Relaxed point defects in VScO4 (I41/a)

Each is one defect in a periodic cell, named by the atoms that it adds and removes. Nearby atoms may have rearranged, and its site needn't be the most stable one. Unless it was free, the lattice is the bulk crystal's, which may come from another functional.

One O vacancy (O71Sc18V18, net moment 2 μB), relaxed in r2SCAN:
107
Lattice="0 0 -10.6202 7.2768 -7.2768 -5.3101 -14.5536 0 10.6202" pbc="T T T"
O 4.027 -4.858 -12.792
V 4.824 -6.16 -11.974
Sc 2.412 -3.706 -11.892
O 3.614 -6.925 -11.047
O 1.33 -5.291 -11.014
O 3.591 -4.458 -10.103
O 1.283 -2.88 -10.143
Sc 2.399 -6.065 -9.269
V -0.012 -3.699 -9.309
O -0.864 -7.142 -8.479
O 4.043 -7.241 -8.433
O 0.753 -4.915 -8.367
O -0.74 -2.435 -8.41
O -3.238 -7.274 -7.511
O 1.573 -7.244 -7.471
O -1.68 -4.938 -7.452
O 3.189 -4.925 -7.469
O -3.169 -2.483 -7.535
O -1.585 -0.143 -7.477
O 1.67 -2.429 -7.436
Sc -4.771 -1.286 -6.675
Sc -4.867 -6.137 -6.624
Sc 0 -6.105 -6.561
Sc 4.82 -6.094 -6.565
V -2.403 -3.677 -6.568
Sc 0.03 -1.274 -6.611
V 2.432 -3.685 -6.544
O -3.705 -4.517 -5.755
O -5.973 -2.917 -5.718
O -1.09 -2.912 -5.737
O 1.196 -4.516 -5.645
O 1.089 -6.992 -4.855
O -3.608 -2.093 -4.94
O -3.679 -6.907 -4.815
O 6.037 -6.926 -4.82
O -6.003 -5.341 -4.833
O -1.201 -5.318 -4.825
O 3.763 -5.298 -4.807
O 1.23 -2.042 -4.834
O -1.102 -0.511 -4.791
O -5.926 -0.534 -4.733
V -7.618 -0.636 -4.573
Sc -4.748 -3.74 -4.09
V 2.431 -6.164 -4.015
V -7.271 -6.117 -3.953
V -2.446 -1.225 -3.979
V -2.437 -6.117 -3.933
Sc -0.032 -3.676 -3.904
O -8.064 -4.863 -3.052
O -3.273 -4.838 -3.082
O 1.448 -4.972 -2.973
O -1.741 -2.482 -3.047
O -4.342 -2.425 -2.363
O -5.688 -4.74 -2.204
O -0.905 -4.728 -2.184
O -8.804 -2.544 -2.183
O 0.773 -2.502 -2.199
O -0.796 -0.001 -2.145
V 0.253 -5.971 -1.662
V -4.89 -6.066 -1.391
V -9.693 -1.289 -1.365
Sc -2.447 -3.685 -1.309
V -0.007 -1.264 -1.287
V -4.943 -1.228 -1.302
Sc -7.389 -3.81 -1.183
O -1.141 -6.961 -0.488
O -6.101 -6.869 -0.491
O -10.932 -2.052 -0.451
O -6.226 -2.113 -0.531
O -8.48 -0.482 -0.471
O -3.609 -0.461 -0.456
O -8.506 -5.39 -0.393
O -3.651 -5.32 -0.445
O -1.262 -2.077 -0.42
O -13.267 -0.48 -0.441
O -3.654 -2.884 0.385
O -6.192 -4.511 0.498
O -1.336 -4.487 0.502
O -8.456 -2.937 0.514
V -4.886 -3.701 1.287
Sc -12.121 -1.268 1.332
Sc -7.267 -1.281 1.332
Sc -2.435 -1.268 1.343
Sc -7.307 -6.138 1.398
Sc -2.553 -6.013 1.372
V -9.712 -3.7 1.405
O -5.638 -7.258 2.192
O -4.117 -4.936 2.208
O -5.636 -2.468 2.188
O -10.487 -2.38 2.223
O -3.97 -0.166 2.225
O -13.727 -0.085 2.224
O -8.858 -0.074 2.231
O -8.932 -4.968 2.274
O -6.406 -0.235 3.112
O -11.318 -0.068 3.097
O -6.508 -4.967 3.165
O -8.069 -2.441 3.166
Sc -9.749 -1.279 3.942
V -7.265 -3.693 4.049
O -8.511 -4.494 4.925
O -10.808 -2.894 4.881
O -8.449 -2.1 5.84
O -10.817 -0.478 5.78
Sc -9.686 -3.711 6.684
V -12.082 -1.256 6.671
O -11.308 -2.531 7.552
